Relaxed structures from a DFT study of a free-standing (001) film of 2 cation layers cut from tetragonal (P42/nmc) HfO2; indexed on a 3.6 × 3.6 × 5.2 Å cell, bare

They can include metastable forms, forms that only their symmetry keeps from distorting, and reference structures, such as a clean host or a free molecule. Many lattices were held, and may come from another functional. Learned potentials proposed many of the starting structures, and made any amorphous part.

A film (4 Hf and 8 O atoms), relaxed in r2SCAN+rVV10:
12
Lattice="5.0421 0 0 0 5.0421 0 0 0 18.5" pbc="T T F"
O 1.002 1.445 6.985
O 3.523 3.967 6.984
Hf 2.24 0.208 7.888
Hf 4.761 2.73 7.886
O 3.65 1.32 8.755
O 1.13 3.839 8.755
O 1.33 1.118 9.746
O 3.85 3.641 9.745
Hf 2.74 2.23 10.613
Hf 0.219 4.751 10.614
O 3.978 0.992 11.516
O 1.457 3.513 11.516
